Relaxed structures: P-6m2 MoP(10-10) on Fd-3m Si(111)

6 cells of MoP(10-10) on 5 of Si(111), with [1-210] along [1-21]; the film is strained by +3.0% and +0.6% in the plane and −0.9% along its normal. The learned potential PET-MAD placed the film on the substrate, for up to three pairs of terminations. DFT then relaxed up to 6 Å on each side of the interface, with the rest of the substrate held and the rest of the film rigid, and the same atoms of each slab alone.

The interface (5 H, 30 Mo, 30 P and 80 Si atoms), relaxed in r2SCAN+rVV10:
145
Lattice="0 6.6516 0 -9.6007 -3.3258 0 0 0 51.2" pbc="T T F"
H -9.589 -3.32 6.504
H -7.669 0.006 6.504
H -3.829 0.006 6.504
H -5.749 3.332 6.504
H -1.909 3.332 6.504
Si -9.592 -3.322 7.997
Si -7.672 0.004 7.997
Si -3.832 0.004 7.997
Si -5.752 3.33 7.997
Si -1.911 3.33 7.997
Si -7.673 -2.215 8.754
Si -9.593 1.111 8.754
Si -5.753 1.111 8.754
Si -1.913 1.111 8.754
Si -3.833 4.437 8.754
Si -7.671 -2.214 11.103
Si -9.591 1.112 11.103
Si -5.751 1.112 11.103
Si -1.911 1.112 11.103
Si -3.831 4.438 11.103
Si -9.591 -1.106 11.882
Si -5.751 -1.106 11.882
Si -7.671 2.22 11.882
Si -3.831 2.22 11.882
Si -1.911 5.546 11.882
Si -5.76 -1.109 14.229
Si -7.681 2.217 14.229
Si -3.84 2.217 14.229
Si 0 2.217 14.229
Si -1.92 5.543 14.229
Si -7.681 0 15.013
Si -3.84 0 15.013
Si 0 0 15.013
Si -5.76 3.326 15.013
Si -1.92 3.326 15.013
Si -7.681 0 17.364
Si -3.84 0 17.364
Si 0 0 17.364
Si -5.76 3.326 17.364
Si -1.92 3.326 17.364
Si -7.681 -2.217 18.148
Si -5.76 1.109 18.148
Si -1.92 1.109 18.148
Si -3.84 4.434 18.148
Si 0 4.434 18.148
Si -7.681 -2.217 20.5
Si -5.76 1.109 20.5
Si -1.92 1.109 20.5
Si -3.84 4.434 20.5
Si 0 4.434 20.5
Si -5.76 -1.109 21.284
Si -7.681 2.217 21.284
Si -3.84 2.217 21.284
Si 0 2.217 21.284
Si -1.92 5.543 21.284
Si -5.76 -1.109 23.636
Si -7.681 2.217 23.636
Si -3.84 2.217 23.636
Si 0 2.217 23.636
Si -1.92 5.543 23.636
Si -7.681 0 24.419
Si -3.84 0 24.419
Si 0 0 24.419
Si -5.76 3.326 24.419
Si -1.92 3.326 24.419
Si -7.69 -0.015 26.76
Si -3.832 -0.006 26.793
Si -0.014 -0.004 26.792
Si -5.757 3.31 26.76
Si -1.923 3.298 26.762
Si -7.667 -2.231 27.537
Si -5.778 1.095 27.539
Si -3.831 4.41 27.535
Si -0.014 4.412 27.534
Si -1.923 1.113 27.634
Si -7.642 -2.211 29.888
Si -5.806 1.116 29.89
Si -3.826 4.398 29.883
Si -0.022 4.401 29.881
Si -1.924 1.159 30.044
Si -5.685 -1.099 30.655
Si -7.764 2.227 30.658
Si -1.924 5.541 30.654
Si -9.491 -1.099 30.812
Si -3.955 2.223 30.819
P -8.403 -1.048 32.893
P -5.176 -1.048 32.873
P -8.286 2.277 32.874
P -5.061 2.276 32.895
P -1.93 5.596 32.911
P -1.933 2.293 33.019
Mo -6.732 0.61 33.889
Mo -3.521 0.59 33.918
Mo -0.341 0.591 33.919
Mo -6.73 3.938 33.891
Mo -3.52 3.956 33.934
Mo -0.341 3.956 33.932
P -8.321 -2.72 35.731
P -8.322 0.61 35.737
P -5.142 0.606 35.731
P -5.139 3.936 35.737
P -1.931 0.604 35.753
P -1.93 3.936 35.764
Mo -6.732 -1.055 36.632
Mo -3.532 -1.053 36.629
Mo -6.731 2.27 36.632
Mo -3.533 2.268 36.637
Mo -0.328 2.269 36.638
Mo -0.33 5.598 36.629
P -8.331 -1.055 38.49
P -5.131 -1.055 38.49
P -8.331 2.271 38.49
P -5.131 2.271 38.49
P -1.931 2.271 38.49
P -1.931 5.597 38.49
Mo -6.731 0.608 39.4
Mo -3.531 0.608 39.4
Mo -0.331 0.608 39.4
Mo -6.731 3.934 39.4
Mo -3.531 3.934 39.4
Mo -0.331 3.934 39.4
P -8.334 -2.718 41.265
P -8.334 0.608 41.265
P -5.134 0.608 41.265
P -1.934 0.608 41.265
P -5.134 3.934 41.265
P -1.934 3.934 41.265
Mo -6.733 -1.056 42.166
Mo -3.532 -1.056 42.166
Mo -6.733 2.27 42.166
Mo -3.532 2.27 42.166
Mo -0.332 2.27 42.166
Mo -0.332 5.596 42.166
P -8.333 -1.059 44.077
P -5.132 -1.059 44.077
P -8.333 2.267 44.077
P -5.132 2.267 44.077
P -1.932 2.267 44.077
P -1.932 5.593 44.077
Mo -6.733 0.606 44.718
Mo -3.532 0.606 44.718
Mo -0.332 0.606 44.718
Mo -6.733 3.931 44.718
Mo -3.532 3.931 44.718
Mo -0.332 3.931 44.718

The strained slab of P-6m2 MoP(10-10) alone (30 Mo and 30 P atoms), relaxed in r2SCAN+rVV10:
60
Lattice="0 6.6516 0 -9.6007 -3.3258 0 0 0 25.6" pbc="T T F"
P -8.339 -1.081 6.938
P -5.126 -1.08 6.937
P -8.332 2.245 6.948
P -5.125 2.246 6.948
P -1.938 2.245 6.938
P -1.924 5.571 6.938
Mo -6.732 0.575 7.935
Mo -3.531 0.579 7.936
Mo -0.33 0.584 7.936
Mo -6.731 3.915 7.935
Mo -3.531 3.911 7.936
Mo -0.33 3.907 7.936
P -8.329 -2.743 9.752
P -8.33 0.581 9.753
P -5.133 0.581 9.753
P -1.931 0.582 9.755
P -5.132 3.909 9.753
P -1.931 3.908 9.755
Mo -6.731 -1.081 10.645
Mo -3.531 -1.08 10.646
Mo -6.731 2.245 10.646
Mo -3.531 2.244 10.646
Mo -0.331 2.244 10.646
Mo -0.33 5.571 10.646
P -8.331 -1.081 12.504
P -5.131 -1.081 12.504
P -8.331 2.245 12.504
P -5.131 2.245 12.504
P -1.931 2.245 12.504
P -1.931 5.571 12.504
Mo -6.731 0.582 13.414
Mo -3.531 0.582 13.414
Mo -0.33 0.582 13.414
Mo -6.731 3.908 13.414
Mo -3.531 3.908 13.414
Mo -0.33 3.908 13.414
P -8.334 -2.744 15.279
P -8.334 0.582 15.279
P -5.134 0.582 15.279
P -1.934 0.582 15.279
P -5.134 3.908 15.279
P -1.934 3.908 15.279
Mo -6.732 -1.082 16.18
Mo -3.532 -1.082 16.18
Mo -6.732 2.244 16.18
Mo -3.532 2.244 16.18
Mo -0.332 2.244 16.18
Mo -0.332 5.57 16.18
P -8.332 -1.084 18.091
P -5.132 -1.085 18.091
P -8.332 2.241 18.091
P -5.132 2.241 18.091
P -1.932 2.241 18.091
P -1.932 5.567 18.091
Mo -6.732 0.58 18.732
Mo -3.532 0.58 18.732
Mo -0.332 0.58 18.732
Mo -6.732 3.905 18.732
Mo -3.532 3.905 18.732
Mo -0.332 3.905 18.732
